Relaxed crystal structures

Ta3S4 (P63/m), relaxed in r2SCAN+rVV10:
{"group": "P6_3/m", "cell": {"a": 9.583, "c": 3.333}, "sites": [["Ta", "6h", 0.4847, 0.1105, 0.25], ["S", "2c", "1/3", "2/3", 0.25], ["S", "6h", 0.3445, 0.2839, 0.25]]}

TlTa2S4 (Imm2), relaxed in r2SCAN+rVV10:
{"group": "Imm2", "cell": {"a": 3.359, "b": 16.09, "c": 5.769}, "sites": [["Tl", "2a", 0, 0, 0], ["Ta", "4d", 0, 0.2503, 0.0103], ["S", "4d", 0, 0.1538, 0.6752], ["S", "4d", 0, 0.3456, 0.6775]]}

KTa2S4 (Imm2), no spin, relaxed in r2SCAN+rVV10:
{"group": "Imm2", "cell": {"a": 3.379, "b": 15.93, "c": 5.77}, "sites": [["K", "2a", 0, 0, 0], ["Ta", "4d", 0, 0.2502, -0.0045], ["S", "4d", 0, 0.1531, 0.6598], ["S", "4d", 0, 0.3466, 0.6622]]}

Co2Ta9S6 (P-62m), relaxed in r2SCAN+rVV10:
{"group": "P-62m", "cell": {"a": 10.185, "c": 3.336}, "sites": [["Co", "2c", "1/3", "2/3", 0], ["Ta", "3f", 0.4551, 0, 0], ["Ta", "6k", 0.1998, 0.7368, 0.5], ["S", "3f", 0.7047, 0, 0], ["S", "3g", 0.271, 0, 0.5]]}

Co2Ta9S6 (P-62m), relaxed in r2SCAN+rVV10:
{"group": "P-62m", "cell": {"a": 10.253, "c": 6.583}, "sites": [["Co", "4h", "1/3", "2/3", 0.2247], ["Ta", "6i", 0.4561, 0, 0.2513], ["Ta", "6j", 0.1925, 0.7386, 0], ["Ta", "6k", 0.2095, 0.7394, 0.5], ["S", "6i", 0.7041, 0, 0.26], ["S", "3f", 0.2719, 0, 0], ["S", "3g", 0.2725, 0, 0.5]]}

Co2Ta9S6 (P-62m), relaxed in PBEsol:
{"group": "P-62m", "cell": {"a": 10.181, "c": 3.295}, "sites": [["Co", "2c", "1/3", "2/3", 0], ["Ta", "3f", 0.456, 0, 0], ["Ta", "6k", 0.2003, 0.7381, 0.5], ["S", "3f", 0.705, 0, 0], ["S", "3g", 0.2724, 0, 0.5]]}

Ta4BS5 (C2/m), relaxed in r2SCAN+rVV10:
{"group": "C2/m", "cell": {"a": 15.234, "b": 3.377, "c": 6.903, "beta": 103.15}, "sites": [["Ta", "4i", 0.1448, 0, 0.0767], ["Ta", "4i", 0.4994, 0, 0.216], ["B", "2a", 0, 0, 0], ["S", "2c", 0, 0, 0.5], ["S", "4i", 0.3289, 0, 0.167], ["S", "4i", 0.3358, 0, 0.6615]]}

TiTa4S10 (R3m), relaxed in r2SCAN+rVV10:
{"group": "R3m", "cell": {"a": 3.328, "c": 91.934}, "sites": [["Ti", "3a", 0, 0, 0], ["Ta", "3a", 0, 0, 0.2001], ["Ta", "3a", 0, 0, 0.3997], ["Ta", "3a", 0, 0, 0.6004], ["Ta", "3a", 0, 0, 0.7999], ["S", "3a", 0, 0, 0.0495], ["S", "3a", 0, 0, 0.0833], ["S", "3a", 0, 0, 0.2501], ["S", "3a", 0, 0, 0.284], ["S", "3a", 0, 0, 0.4497], ["S", "3a", 0, 0, 0.4835], ["S", "3a", 0, 0, 0.6504], ["S", "3a", 0, 0, 0.683], ["S", "3a", 0, 0, 0.8499], ["S", "3a", 0, 0, 0.8838]]}

TiTa4S10 (C2/m), relaxed in r2SCAN+rVV10:
{"group": "C2/m", "cell": {"a": 5.845, "b": 16.853, "c": 5.915, "beta": 90.17}, "sites": [["Ti", "2a", 0, 0, 0], ["Ta", "4g", 0, 0.2026, 0], ["Ta", "4g", 0, 0.4, 0], ["S", "4i", 0.3303, 0, 0.2514], ["S", "8j", 0.3334, 0.1998, 0.2584], ["S", "8j", 0.3353, 0.4007, 0.2495]]}

TlTa2S4 (P-6m2), relaxed in r2SCAN+rVV10:
{"group": "P-6m2", "cell": {"a": 6.684, "c": 8.006}, "sites": [["Tl", "1b", 0, 0, 0.5], ["Tl", "1d", "1/3", "2/3", 0.5], ["Ta", "1a", 0, 0, 0], ["Ta", "3j", 0.5059, 0.4941, 0], ["S", "2i", "2/3", "1/3", 0.2004], ["S", "6n", 0.1677, 0.8323, 0.1907]]}
